Relaxed structures from a DFT study of a vacancy of Te in free-standing monolayer 2H-WTe2

They can include metastable forms and reference structures, such as a clean host or a free molecule. Learned potentials proposed many of the starting structures, and made any amorphous part.

A slab (Te71W36, charge +2), relaxed in r2SCAN+rVV10:
107
Lattice="21.2283 0 0 -10.6142 18.3843 0 0 0 20" pbc="T T F"
Te 7.226 1.957 8.095
Te 17.685 1.989 8.099
Te -0.016 8.274 8.12
Te 3.539 8.343 8.095
Te -5.225 17.298 8.12
Te 8.796 17.385 8.099
Te 3.693 1.901 8.17
Te 10.657 2.039 8.202
Te 14.169 2.045 8.211
Te 8.821 5.091 8.206
Te 12.38 5.111 8.185
Te 15.926 5.079 8.193
Te 1.723 5.312 8.169
Te -3.537 8.143 8.201
Te 7.051 8.158 8.205
Te 10.6 8.162 8.205
Te 14.152 8.158 8.212
Te -5.331 11.221 8.178
Te -1.796 11.239 8.211
Te 8.847 11.23 8.185
Te 12.372 11.241 8.212
Te 1.756 11.281 8.217
Te 5.326 11.274 8.202
Te -7.099 14.314 8.201
Te -3.548 14.274 8.211
Te 0.005 14.302 8.174
Te 3.535 14.313 8.188
Te 7.087 14.312 8.211
Te 10.592 14.316 8.193
Te -1.735 17.329 8.217
Te 1.78 17.353 8.188
Te 5.296 17.357 8.205
Te -1.716 4.97 8.323
Te 5.189 5.038 8.297
Te -8.937 17.476 8.323
W 17.712 0.012 10
W 20.843 0.114 10
Te 0.695 2.444 10.002
W 19.366 2.673 10
W 5.575 2.801 10
W 8.855 3.03 10
W 15.989 3.027 10
W 12.402 3.086 10
W 3.136 3.854 10
W 7.045 6.11 10
W 10.605 6.107 10
W 14.151 6.093 9.999
W 17.652 6.103 10
W -0.001 6.357 10
W 3.445 6.492 10
W -5.296 9.198 9.999
W -1.752 9.172 10
W 1.758 9.203 10
W 5.283 9.217 10
W 8.823 9.194 10
W 12.37 9.184 9.999
W -3.587 12.228 9.999
W -7.065 12.263 9.999
W -0.027 12.296 10
W 3.552 12.292 10
W 7.105 12.261 10
W 10.583 12.273 9.999
W -5.316 15.345 10
W -1.748 15.277 10
W 1.762 15.316 10
W 5.299 15.318 10
W 12.342 15.299 10
W 8.847 15.397 10
W -6.879 18.268 10
W -3.534 18.369 10
W 0.038 18.378 10
W 3.532 18.378 10
Te -1.717 4.971 11.676
Te 5.189 5.038 11.703
Te -8.937 17.475 11.677
Te 3.693 1.9 11.831
Te 10.658 2.039 11.797
Te 14.169 2.045 11.788
Te 8.822 5.091 11.794
Te 12.38 5.111 11.814
Te 15.926 5.079 11.806
Te 1.724 5.313 11.832
Te -3.537 8.143 11.798
Te 7.051 8.158 11.794
Te 10.6 8.162 11.794
Te 14.152 8.158 11.786
Te -5.331 11.221 11.82
Te -1.796 11.239 11.788
Te 8.847 11.23 11.814
Te 12.372 11.241 11.786
Te 1.756 11.282 11.782
Te 5.326 11.274 11.797
Te -7.099 14.313 11.798
Te -3.548 14.273 11.788
Te 0.005 14.302 11.825
Te 3.535 14.313 11.811
Te 7.087 14.312 11.788
Te 10.592 14.316 11.806
Te -1.735 17.328 11.782
Te 1.78 17.353 11.811
Te 5.296 17.357 11.795
Te 7.226 1.957 11.905
Te 17.685 1.989 11.901
Te -0.016 8.275 11.879
Te 3.539 8.344 11.905
Te -5.225 17.297 11.879
Te 8.796 17.385 11.901

A slab (Te71W36, charge +2, net moment 2 μB), relaxed in r2SCAN+rVV10:
107
Lattice="21.2283 0 0 -10.6142 18.3843 0 0 0 20" pbc="T T F"
Te 7.228 1.961 8.095
Te 17.665 1.967 8.096
Te -0.006 8.276 8.133
Te 3.547 8.348 8.099
Te -5.225 17.3 8.137
Te 8.775 17.376 8.097
Te 3.695 1.898 8.166
Te 10.658 2.037 8.204
Te 14.168 2.035 8.206
Te 8.818 5.088 8.199
Te 12.385 5.108 8.193
Te 15.941 5.073 8.195
Te 1.729 5.318 8.169
Te -3.524 8.132 8.206
Te 7.048 8.157 8.204
Te 10.606 8.162 8.216
Te 14.158 8.152 8.205
Te -5.324 11.219 8.196
Te -1.791 11.24 8.204
Te 8.848 11.231 8.192
Te 12.373 11.242 8.206
Te 1.756 11.288 8.21
Te 5.327 11.279 8.201
Te -7.102 14.319 8.204
Te -3.545 14.276 8.2
Te 0.004 14.303 8.178
Te 3.535 14.312 8.194
Te 7.081 14.315 8.21
Te 10.595 14.322 8.192
Te -1.734 17.324 8.209
Te 5.282 17.346 8.183
Te 1.778 17.355 8.192
Te -1.702 4.923 8.331
Te 5.192 5.039 8.297
Te -8.962 17.494 8.324
W 20.801 0.122 10
Te 0.685 2.441 9.999
W 19.35 2.615 10
W 5.566 2.805 9.999
W 8.859 3.032 10
W 15.97 3.02 10.001
W 12.412 3.076 10
W 3.125 3.848 9.999
W 7.051 6.109 10
W 10.598 6.097 10.001
W 14.163 6.095 10.001
W 17.675 6.082 10.001
W -0.011 6.344 10
W 3.451 6.482 10
W -1.752 9.19 10.001
W 1.78 9.234 10.001
W 5.287 9.23 10.001
W 8.818 9.191 10.001
W 12.392 9.192 10.001
W 15.928 9.176 10.001
W -3.564 12.244 10
W -0.027 12.294 10.001
W 3.547 12.287 10.001
W 7.103 12.271 10.001
W 10.592 12.276 10.001
W 14.147 12.261 10
W -5.304 15.33 9.999
W -1.755 15.277 10
W 1.763 15.32 10.001
W 5.295 15.334 10.001
W 12.336 15.316 10
W 8.842 15.382 10.001
W -6.905 18.271 9.999
W -3.505 18.373 9.999
W 0.028 18.373 10
W 3.544 18.367 10
W 7.054 18.366 10.001
Te -1.702 4.923 11.67
Te 5.192 5.038 11.702
Te -8.962 17.495 11.675
Te 3.695 1.897 11.831
Te 10.657 2.037 11.796
Te 14.168 2.035 11.795
Te 8.818 5.087 11.801
Te 12.385 5.108 11.808
Te 15.941 5.073 11.806
Te 1.729 5.317 11.831
Te -3.524 8.131 11.796
Te 7.048 8.157 11.797
Te 10.606 8.161 11.785
Te 14.158 8.152 11.797
Te -5.324 11.219 11.805
Te -1.791 11.241 11.798
Te 8.849 11.231 11.811
Te 12.373 11.242 11.796
Te 1.756 11.288 11.792
Te 5.327 11.278 11.801
Te -7.102 14.32 11.795
Te -3.545 14.277 11.8
Te 0.004 14.303 11.822
Te 3.535 14.312 11.808
Te 7.082 14.316 11.792
Te 10.596 14.322 11.809
Te -1.735 17.325 11.79
Te 5.282 17.347 11.818
Te 1.778 17.355 11.808
Te 7.227 1.96 11.903
Te 17.665 1.967 11.905
Te -0.006 8.275 11.868
Te 3.547 8.347 11.903
Te -5.225 17.301 11.861
Te 8.776 17.377 11.904

A slab (Te71W36), relaxed in r2SCAN+rVV10:
107
Lattice="21.2283 0 0 -10.6142 18.3843 0 0 0 20" pbc="T T F"
Te 0 2.043 7.984
Te 3.501 2.08 8.332
Te 17.728 2.08 8.333
Te -1.782 5.056 8.333
Te 1.782 5.057 8.333
Te 0 8.168 8.336
Te -8.895 17.378 8.333
Te -5.31 17.365 8.336
Te 5.31 17.365 8.336
Te 8.895 17.378 8.333
Te 7.067 2.051 8.381
Te 10.614 2.05 8.388
Te 14.161 2.051 8.38
Te 5.314 5.111 8.36
Te 8.846 5.11 8.408
Te 12.382 5.11 8.408
Te 15.914 5.111 8.36
Te -3.541 8.16 8.381
Te 3.541 8.16 8.38
Te 7.079 8.171 8.408
Te 10.614 8.171 8.402
Te 14.149 8.171 8.408
Te -5.313 11.232 8.388
Te -1.772 11.231 8.385
Te 1.772 11.231 8.385
Te 5.313 11.232 8.388
Te 8.847 11.233 8.408
Te 12.381 11.233 8.408
Te -7.087 14.303 8.38
Te -3.543 14.298 8.385
Te 0 14.299 8.373
Te 3.543 14.299 8.385
Te 7.087 14.303 8.381
Te 10.614 14.291 8.36
Te -1.771 17.368 8.385
Te 1.771 17.368 8.385
W 0 0.277 10.026
W -1.529 2.926 10.026
W 1.529 2.926 10.026
W 3.508 0.018 10.099
W 17.72 0.018 10.099
W 0 6.094 10.098
W 7.045 0 10.166
W 10.614 0.011 10.183
W 14.184 0 10.166
W 5.273 3.084 10.155
W 8.839 3.056 10.192
W 12.389 3.055 10.192
W 15.955 3.084 10.155
W 3.538 6.089 10.155
W 7.055 6.116 10.195
W 10.614 6.138 10.207
W 14.173 6.117 10.195
W 17.691 6.089 10.155
W -5.296 9.191 10.192
W -1.753 9.166 10.166
W 1.753 9.165 10.166
W 5.296 9.192 10.192
W 8.853 9.188 10.207
W 12.376 9.188 10.207
W -7.071 12.267 10.192
W -3.547 12.251 10.183
W 0 12.261 10.176
W 3.547 12.252 10.183
W 7.072 12.266 10.192
W 10.614 12.281 10.195
W -5.323 15.348 10.166
W -1.765 15.319 10.176
W 1.766 15.319 10.177
W 5.322 15.348 10.166
W 8.879 15.341 10.155
W 12.349 15.341 10.155
Te 3.375 2.052 11.874
Te 17.854 2.051 11.874
Te -1.694 4.961 11.874
Te 1.694 4.961 11.874
Te 0 8.102 11.95
Te -5.367 17.398 11.95
Te 5.367 17.398 11.95
Te -8.934 17.501 11.874
Te 8.934 17.501 11.874
Te 7.026 2.041 11.965
Te 10.614 2.041 11.992
Te 14.202 2.041 11.965
Te 5.274 5.088 11.986
Te 8.833 5.099 11.992
Te 12.395 5.099 11.991
Te 15.954 5.088 11.986
Te -3.511 8.129 11.965
Te 3.511 8.129 11.965
Te 7.063 8.165 11.991
Te 10.614 8.171 12.016
Te 14.165 8.165 11.992
Te -5.305 11.237 11.992
Te -1.766 11.216 11.966
Te 1.766 11.216 11.965
Te 5.305 11.237 11.992
Te 8.844 11.25 11.992
Te 12.385 11.25 11.991
Te -7.099 14.344 11.965
Te -3.553 14.312 11.965
Te 0 14.299 11.981
Te 3.553 14.312 11.966
Te 7.099 14.344 11.965
Te 10.614 14.337 11.986
Te -1.787 17.37 11.966
Te 1.787 17.37 11.965

A slab (Te71W36, net moment 2 μB), relaxed in r2SCAN+rVV10:
107
Lattice="21.2283 0 0 -10.6142 18.3843 0 0 0 20" pbc="T T F"
Te 7.23 1.956 8.108
Te 17.661 1.968 8.1
Te -0.01 8.291 8.111
Te 3.54 8.347 8.107
Te -5.208 17.294 8.112
Te 8.767 17.375 8.1
Te 3.694 1.884 8.191
Te 10.66 2.034 8.2
Te 14.163 2.042 8.21
Te 8.814 5.087 8.214
Te 12.38 5.11 8.192
Te 15.94 5.08 8.206
Te 1.709 5.321 8.192
Te -3.516 8.138 8.208
Te 7.044 8.153 8.214
Te 10.602 8.164 8.21
Te 14.16 8.159 8.214
Te -5.323 11.226 8.197
Te -1.788 11.247 8.205
Te 8.846 11.23 8.192
Te 12.377 11.247 8.215
Te 1.76 11.289 8.214
Te 5.322 11.279 8.2
Te -7.093 14.334 8.207
Te -3.537 14.276 8.206
Te 0.008 14.303 8.183
Te 3.533 14.311 8.188
Te 7.082 14.308 8.21
Te 10.601 14.328 8.206
Te -1.726 17.327 8.214
Te 5.275 17.344 8.2
Te 1.777 17.352 8.189
Te -1.698 4.921 8.336
Te 5.175 5.03 8.294
Te -8.97 17.516 8.336
W 20.79 0.134 10
Te 0.692 2.444 10.004
W 19.355 2.616 10
W 5.568 2.815 10.001
W 8.874 3.021 10.001
W 15.972 3.014 10
W 12.4 3.079 10
W 3.119 3.843 10.002
W 7.025 6.098 10.001
W 10.603 6.109 10
W 14.151 6.097 10
W 17.685 6.089 10
W -0.042 6.399 10.001
W 3.453 6.478 10.001
W -5.289 9.186 10
W -1.742 9.2 10.001
W 1.765 9.234 10.001
W 5.284 9.238 10
W 8.823 9.193 10
W 12.377 9.188 10
W -3.562 12.242 10
W -7.071 12.276 10
W -0.022 12.293 10
W 3.55 12.296 10
W 7.098 12.262 10
W 10.586 12.271 10
W -5.287 15.339 10.001
W -1.747 15.283 10.001
W 1.768 15.319 10
W 5.292 15.313 10
W 12.347 15.334 10
W 8.829 15.39 10
W -6.864 18.214 10.001
W -3.503 18.359 10.001
W 0.04 18.374 10
W 3.525 18.375 10
W 7.057 18.372 10
Te -1.699 4.921 11.665
Te 5.176 5.03 11.709
Te -8.97 17.516 11.665
Te 3.695 1.883 11.812
Te 10.66 2.034 11.8
Te 14.163 2.042 11.79
Te 8.815 5.087 11.788
Te 12.38 5.11 11.808
Te 15.94 5.08 11.794
Te 1.709 5.323 11.811
Te -3.516 8.138 11.793
Te 7.044 8.154 11.787
Te 10.602 8.164 11.79
Te 14.159 8.159 11.786
Te -5.323 11.226 11.804
Te -1.788 11.247 11.796
Te 8.846 11.231 11.808
Te 12.377 11.247 11.785
Te 1.76 11.29 11.787
Te 5.323 11.279 11.8
Te -7.093 14.334 11.794
Te -3.537 14.276 11.795
Te 0.008 14.303 11.818
Te 3.533 14.312 11.812
Te 7.082 14.308 11.789
Te 10.601 14.328 11.794
Te -1.726 17.327 11.787
Te 5.275 17.344 11.8
Te 1.778 17.352 11.811
Te 7.23 1.956 11.895
Te 17.661 1.968 11.9
Te -0.011 8.292 11.891
Te 3.54 8.348 11.894
Te -5.207 17.293 11.89
Te 8.767 17.375 11.9

A slab (Te71W36, charge +1, net moment 1 μB), relaxed in r2SCAN+rVV10:
107
Lattice="21.2283 0 0 -10.6142 18.3843 0 0 0 20" pbc="T T F"
Te 7.233 1.959 8.104
Te 17.668 1.973 8.097
Te -0.012 8.276 8.127
Te 3.544 8.347 8.104
Te -5.221 17.299 8.127
Te 8.774 17.378 8.096
Te 3.701 1.897 8.175
Te 10.66 2.035 8.2
Te 14.165 2.043 8.211
Te 8.819 5.09 8.21
Te 12.381 5.11 8.19
Te 15.934 5.077 8.2
Te 1.724 5.32 8.175
Te -3.526 8.136 8.207
Te 7.049 8.156 8.21
Te 10.602 8.164 8.207
Te 14.156 8.159 8.214
Te -5.327 11.224 8.188
Te -1.791 11.242 8.208
Te 8.847 11.231 8.19
Te 12.374 11.245 8.214
Te 1.757 11.286 8.214
Te 5.324 11.278 8.199
Te -7.1 14.327 8.206
Te -3.543 14.276 8.209
Te 0.006 14.302 8.176
Te 3.533 14.311 8.19
Te 7.083 14.31 8.212
Te 10.595 14.325 8.2
Te -1.73 17.327 8.213
Te 5.281 17.348 8.199
Te 1.777 17.351 8.19
Te -1.704 4.936 8.328
Te 5.187 5.036 8.294
Te -8.96 17.505 8.328
W 20.8 0.123 10
Te 0.686 2.439 10.003
W 19.352 2.631 10
W 5.569 2.815 10.001
W 8.871 3.026 10
W 15.981 3.019 10
W 12.4 3.081 10
W 3.125 3.846 10.001
W 7.035 6.104 10
W 10.605 6.11 10
W 14.154 6.095 10
W 17.672 6.088 10
W -0.013 6.351 10.001
W 3.454 6.478 10.001
W -5.293 9.192 10
W -1.749 9.185 10
W 1.765 9.224 10
W 5.287 9.233 10
W 8.825 9.194 10
W 12.373 9.186 10
W -3.574 12.235 10
W -7.069 12.27 10
W -0.024 12.296 10
W 3.55 12.292 10
W 7.099 12.262 10
W 10.585 12.275 10
W -5.303 15.341 10
W -1.746 15.28 10
W 1.762 15.316 10
W 5.294 15.317 10
W 12.34 15.324 10
W 8.836 15.395 10
W -6.888 18.261 10.001
W -3.511 18.364 10
W 0.037 18.376 10
W 3.529 18.374 10
W 7.069 18.38 10
Te -1.705 4.936 11.672
Te 5.187 5.037 11.708
Te -8.96 17.504 11.672
Te 3.702 1.897 11.827
Te 10.66 2.035 11.801
Te 14.165 2.043 11.789
Te 8.819 5.09 11.791
Te 12.381 5.11 11.81
Te 15.934 5.077 11.8
Te 1.724 5.321 11.827
Te -3.526 8.136 11.793
Te 7.049 8.157 11.791
Te 10.602 8.164 11.793
Te 14.156 8.159 11.786
Te -5.327 11.224 11.812
Te -1.791 11.242 11.791
Te 8.847 11.231 11.81
Te 12.375 11.245 11.785
Te 1.757 11.286 11.786
Te 5.324 11.278 11.801
Te -7.1 14.327 11.794
Te -3.543 14.276 11.791
Te 0.006 14.302 11.823
Te 3.533 14.311 11.81
Te 7.083 14.31 11.788
Te 10.595 14.325 11.8
Te -1.73 17.327 11.787
Te 5.281 17.348 11.801
Te 1.777 17.351 11.81
Te 7.233 1.959 11.897
Te 17.668 1.973 11.903
Te -0.013 8.277 11.874
Te 3.544 8.348 11.897
Te -5.22 17.299 11.874
Te 8.773 17.378 11.904

A slab (Te71W36, charge +1, net moment 3 μB), relaxed in r2SCAN+rVV10:
107
Lattice="21.2283 0 0 -10.6142 18.3843 0 0 0 20" pbc="T T F"
Te 7.167 1.95 8.103
Te 17.748 2.068 8.116
Te -1.796 5.192 8.101
Te 3.503 8.298 8.103
Te -8.785 17.297 8.101
Te 8.896 17.401 8.116
Te 3.581 1.84 8.187
Te 10.639 2.031 8.226
Te 14.175 2.055 8.181
Te 8.761 5.069 8.207
Te 12.345 5.101 8.182
Te 1.615 5.247 8.187
Te 7.001 8.118 8.206
Te 10.564 8.142 8.223
Te -3.571 8.2 8.198
Te 14.117 8.163 8.188
Te -0.029 8.284 8.186
Te -5.325 11.225 8.197
Te 8.821 11.205 8.182
Te 12.359 11.209 8.188
Te -1.785 11.265 8.187
Te 1.761 11.297 8.196
Te 5.309 11.263 8.225
Te -7.068 14.257 8.198
Te -3.521 14.271 8.187
Te 0.027 14.315 8.201
Te 3.561 14.331 8.177
Te 7.098 14.313 8.182
Te -5.224 17.283 8.186
Te -1.72 17.325 8.196
Te 1.808 17.368 8.178
Te 5.094 4.984 8.303
Te 15.907 5.101 8.254
Te 10.602 14.29 8.253
Te 5.38 17.406 8.276
W 14.137 0.045 9.999
W 17.866 0.102 10.001
Te 0.342 2.242 9.999
W 5.466 2.758 9.999
W 8.805 3.017 9.998
W 15.972 2.989 9.999
W 12.421 3.081 9.998
W 19.177 3.317 10.001
W 2.994 3.772 10.001
W 6.968 6.066 9.998
W 10.56 6.072 9.998
W 14.083 6.137 9.998
W -3.496 6.162 9.999
W -0.184 6.273 10
W 3.353 6.42 9.999
W -1.8 9.242 9.999
W 5.246 9.182 9.998
W 8.769 9.174 9.998
W 12.362 9.18 9.998
W 15.882 9.19 9.998
W 1.781 9.254 9.999
W 10.587 12.193 9.998
W 14.13 12.224 9.998
W -3.548 12.251 9.998
W -0.016 12.28 9.998
W 3.525 12.315 9.998
W 7.11 12.282 9.998
W -8.796 15.34 9.999
W -5.28 15.269 9.999
W -1.758 15.296 9.998
W 1.812 15.345 9.998
W 5.338 15.286 9.999
W 8.806 15.402 9.999
W 10.692 18.016 10
W -7.044 18.154 10
W 0.043 18.344 9.998
W -3.479 18.365 9.999
Te 5.094 4.985 11.695
Te 15.907 5.102 11.744
Te 10.602 14.289 11.745
Te 5.379 17.405 11.723
Te 3.583 1.84 11.814
Te 10.639 2.031 11.771
Te 14.174 2.055 11.816
Te 8.762 5.069 11.79
Te 12.344 5.101 11.815
Te 1.616 5.249 11.814
Te 7.001 8.118 11.79
Te 10.564 8.142 11.773
Te -3.571 8.201 11.8
Te 14.117 8.164 11.809
Te -0.028 8.285 11.812
Te -5.325 11.225 11.8
Te 8.821 11.205 11.815
Te 12.359 11.209 11.809
Te -1.785 11.265 11.81
Te 1.76 11.297 11.801
Te 5.309 11.263 11.771
Te -7.067 14.256 11.8
Te -3.52 14.271 11.81
Te 0.027 14.315 11.795
Te 3.561 14.331 11.82
Te 7.098 14.313 11.816
Te -5.223 17.282 11.812
Te -1.72 17.325 11.801
Te 1.807 17.367 11.819
Te 7.168 1.95 11.894
Te 17.746 2.069 11.885
Te -1.796 5.193 11.899
Te 3.503 8.298 11.894
Te -8.785 17.297 11.899
Te 8.896 17.4 11.885

A slab (Te71W36, charge +1, net moment 1 μB), relaxed in r2SCAN+rVV10:
107
Lattice="21.2283 0 0 -10.6142 18.3843 0 0 0 20" pbc="T T F"
Te 0 2.045 7.983
Te 3.504 2.08 8.337
Te 17.725 2.08 8.339
Te -1.781 5.057 8.335
Te 1.782 5.058 8.334
Te 0.001 8.17 8.348
Te -8.897 17.383 8.349
Te -5.307 17.368 8.345
Te 5.308 17.368 8.345
Te 8.898 17.382 8.35
Te 7.068 2.051 8.382
Te 10.615 2.054 8.401
Te 14.161 2.05 8.381
Te 5.316 5.114 8.369
Te 8.847 5.11 8.41
Te 12.382 5.11 8.412
Te 15.915 5.113 8.369
Te -3.542 8.161 8.382
Te 3.543 8.161 8.381
Te 7.078 8.171 8.41
Te 10.615 8.174 8.416
Te 14.151 8.17 8.409
Te -5.314 11.234 8.404
Te -1.771 11.231 8.386
Te 1.771 11.231 8.386
Te 5.315 11.234 8.403
Te 8.85 11.236 8.413
Te 12.379 11.236 8.414
Te -7.085 14.304 8.382
Te -3.545 14.299 8.39
Te 0.001 14.301 8.386
Te 3.545 14.299 8.389
Te 7.085 14.305 8.382
Te 10.615 14.299 8.37
Te -1.769 17.369 8.388
Te 1.77 17.369 8.389
W 0.001 0.301 10.044
W -1.526 2.926 10.03
W 1.529 2.926 10.028
W 3.511 0.02 10.108
W 17.718 0.019 10.109
W 0 6.09 10.104
W 7.053 0.003 10.173
W 10.614 0.007 10.191
W 14.178 0.003 10.173
W 5.28 3.083 10.163
W 8.83 3.06 10.199
W 12.401 3.059 10.199
W 15.947 3.083 10.164
W 3.534 6.094 10.16
W 7.064 6.12 10.201
W 10.614 6.133 10.215
W 14.168 6.12 10.202
W 17.697 6.093 10.161
W -5.298 9.185 10.2
W -1.761 9.17 10.172
W 1.763 9.17 10.172
W 5.298 9.185 10.199
W 8.843 9.193 10.215
W 12.387 9.192 10.215
W -7.083 12.275 10.201
W -3.535 12.254 10.191
W 0 12.255 10.184
W 3.537 12.254 10.191
W 7.084 12.275 10.201
W 10.614 12.287 10.205
W -5.324 15.348 10.174
W -1.774 15.323 10.184
W 1.775 15.323 10.184
W 5.324 15.348 10.174
W 8.869 15.334 10.167
W 12.36 15.336 10.167
Te 3.377 2.057 11.88
Te 17.852 2.056 11.88
Te -1.691 4.959 11.883
Te 1.694 4.96 11.882
Te -8.933 17.504 11.885
Te 8.934 17.503 11.884
Te 7.027 2.041 11.979
Te 10.615 2.044 11.994
Te 14.202 2.04 11.98
Te 5.275 5.092 11.989
Te 8.834 5.099 12.004
Te 12.395 5.1 12.003
Te 15.955 5.092 11.991
Te -3.511 8.129 11.976
Te 0.001 8.104 11.951
Te 3.512 8.129 11.977
Te 7.062 8.164 12.005
Te 10.615 8.174 12.017
Te 14.167 8.164 12.006
Te -5.305 11.238 11.993
Te -1.763 11.214 11.98
Te 1.764 11.215 11.979
Te 5.306 11.238 11.993
Te 8.846 11.251 12.004
Te 12.383 11.251 12.004
Te -7.094 14.344 11.983
Te -3.554 14.312 11.978
Te 0.001 14.3 11.983
Te 3.555 14.312 11.978
Te 7.094 14.344 11.983
Te 10.615 14.343 11.997
Te -5.361 17.4 11.957
Te -1.786 17.371 11.978
Te 1.786 17.372 11.978
Te 5.362 17.4 11.958

A slab (Te71W36, charge +2), relaxed in HSE06:
107
Lattice="21.1208 0 0 -10.5604 18.2912 0 0 0 20" pbc="T T F"
Te 7.197 1.941 8.1
Te 17.594 1.976 8.102
Te -0.013 8.241 8.119
Te 3.52 8.311 8.1
Te -5.191 17.208 8.119
Te 8.748 17.297 8.102
Te 3.683 1.883 8.182
Te 10.608 2.028 8.203
Te 14.1 2.036 8.215
Te 8.777 5.064 8.209
Te 12.316 5.086 8.189
Te 15.842 5.055 8.192
Te 1.713 5.296 8.182
Te -3.518 8.106 8.204
Te 7.014 8.118 8.209
Te 10.546 8.121 8.206
Te 14.08 8.117 8.217
Te -5.302 11.165 8.181
Te -1.786 11.185 8.214
Te 1.749 11.232 8.216
Te 5.301 11.222 8.203
Te 8.802 11.172 8.189
Te 12.31 11.183 8.217
Te -7.059 14.239 8.205
Te -3.527 14.201 8.214
Te 0.007 14.23 8.178
Te 3.519 14.242 8.192
Te 7.053 14.242 8.215
Te 10.538 14.241 8.192
Te -1.719 17.238 8.216
Te 1.773 17.266 8.192
Te 5.267 17.267 8.204
Te -1.714 4.949 8.331
Te 5.157 5.01 8.301
Te -8.892 17.38 8.331
W 17.614 0.008 10
W 20.732 0.114 10
Te 0.695 2.434 10
W 19.266 2.654 10
W 5.556 2.786 10
W 8.818 3.013 10
W 15.91 3.018 10
W 12.34 3.071 10
W 3.124 3.836 10
W 7.009 6.079 10
W 10.55 6.078 10
W 14.08 6.06 10
W 17.552 6.076 10
W -0.011 6.342 10
W 3.431 6.467 10
W -1.739 9.129 10
W 8.778 9.146 10
W 12.305 9.137 10
W -5.268 9.154 10
W 1.747 9.171 10
W 5.258 9.179 10
W -7.027 12.199 10
W -3.568 12.166 10
W -0.023 12.235 10
W 3.534 12.231 10
W 7.069 12.2 10
W 10.529 12.212 10
W -1.736 15.202 10
W 1.755 15.24 10
W 5.272 15.244 10
W 12.278 15.211 10
W -5.284 15.269 10
W 8.808 15.318 10
W -6.835 18.158 10
W -3.505 18.267 10
W 0.039 18.285 10
W 3.517 18.284 10
Te -1.714 4.949 11.669
Te 5.158 5.01 11.699
Te -8.892 17.38 11.669
Te 3.683 1.883 11.818
Te 10.608 2.028 11.796
Te 14.1 2.036 11.784
Te 8.777 5.064 11.791
Te 12.316 5.086 11.811
Te 15.842 5.054 11.808
Te 1.713 5.296 11.818
Te -3.518 8.106 11.796
Te 7.014 8.118 11.791
Te 10.546 8.121 11.793
Te 14.08 8.117 11.783
Te -5.303 11.165 11.82
Te -1.786 11.185 11.786
Te 1.749 11.232 11.784
Te 5.301 11.222 11.796
Te 8.802 11.172 11.811
Te 12.31 11.183 11.784
Te -7.059 14.239 11.796
Te -3.527 14.201 11.786
Te 0.007 14.231 11.823
Te 3.519 14.242 11.808
Te 7.053 14.242 11.784
Te 10.538 14.241 11.808
Te -1.719 17.238 11.784
Te 1.773 17.266 11.808
Te 5.267 17.267 11.796
Te 7.197 1.941 11.9
Te 17.594 1.977 11.898
Te -0.013 8.24 11.881
Te 3.52 8.311 11.9
Te -5.191 17.208 11.881
Te 8.748 17.297 11.898

A slab (Te71W36, charge +1, net moment 3 μB), relaxed in HSE06:
107
Lattice="21.1208 0 0 -10.5604 18.2912 0 0 0 20" pbc="T T F"
Te 7.145 1.939 8.106
Te 17.662 2.065 8.11
Te -1.788 5.186 8.106
Te 3.492 8.267 8.106
Te -8.724 17.198 8.107
Te 8.859 17.312 8.11
Te 3.579 1.828 8.194
Te 10.598 2.023 8.243
Te 14.109 2.046 8.174
Te 8.724 5.045 8.207
Te 12.289 5.08 8.179
Te 1.613 5.235 8.193
Te 6.972 8.08 8.206
Te 10.519 8.105 8.239
Te 14.054 8.127 8.186
Te -3.547 8.172 8.19
Te -0.021 8.257 8.194
Te -5.291 11.172 8.212
Te -1.769 11.214 8.187
Te 1.759 11.248 8.192
Te 5.291 11.215 8.243
Te 8.784 11.15 8.179
Te 12.305 11.156 8.186
Te -7.017 14.182 8.191
Te -3.493 14.201 8.188
Te 0.037 14.248 8.219
Te 7.066 14.244 8.174
Te 3.551 14.264 8.175
Te -5.181 17.193 8.194
Te -1.7 17.239 8.193
Te 1.808 17.283 8.175
Te 5.072 4.96 8.312
Te 15.828 5.079 8.269
Te 10.552 14.217 8.269
Te 5.365 17.324 8.295
W 14.059 0.058 10
W 17.806 0.118 9.997
Te 0.357 2.239 10
W 5.451 2.739 10
W 8.763 3.011 10
W 15.891 2.959 9.998
W 12.384 3.078 10
W 19.085 3.304 9.994
W 2.984 3.755 10
W 6.946 6.043 9.999
W 10.513 6.031 10
W 14.003 6.118 10
W -3.476 6.159 9.998
W -0.176 6.253 9.999
W 3.338 6.4 10
W 5.23 9.131 10
W 8.719 9.137 9.999
W 12.32 9.145 10
W 15.811 9.134 10
W -1.794 9.205 10
W 1.785 9.227 10
W 10.54 12.116 10
W -3.513 12.198 10
W -0.006 12.209 10
W 7.098 12.235 9.999
W 14.056 12.174 10.001
W 3.5 12.266 10
W -8.725 15.25 9.999
W -5.245 15.184 10
W -1.75 15.23 10.001
W 5.32 15.195 10
W 1.826 15.281 10
W 8.749 15.331 9.998
W 10.643 17.925 9.995
W -6.993 18.061 10
W 0.053 18.239 10.001
W -3.438 18.272 10.001
Te 5.072 4.96 11.687
Te 15.828 5.078 11.729
Te 10.552 14.217 11.729
Te 5.366 17.325 11.703
Te 3.58 1.829 11.807
Te 10.598 2.023 11.758
Te 14.11 2.047 11.824
Te 8.724 5.046 11.793
Te 12.288 5.08 11.82
Te 1.613 5.235 11.806
Te 6.972 8.08 11.793
Te 10.518 8.105 11.76
Te 14.053 8.126 11.814
Te -3.547 8.169 11.809
Te -0.021 8.255 11.805
Te 8.783 11.15 11.82
Te -5.292 11.171 11.788
Te -1.769 11.213 11.813
Te 1.76 11.248 11.809
Te 5.291 11.215 11.756
Te 12.304 11.156 11.814
Te -7.019 14.183 11.809
Te -3.494 14.201 11.813
Te 0.037 14.248 11.782
Te 7.067 14.245 11.824
Te 3.552 14.264 11.825
Te -5.182 17.194 11.807
Te -1.699 17.239 11.809
Te 1.809 17.284 11.826
Te 7.145 1.94 11.894
Te 17.664 2.068 11.883
Te -1.789 5.18 11.888
Te 3.492 8.267 11.894
Te -8.729 17.201 11.889
Te 8.862 17.312 11.883
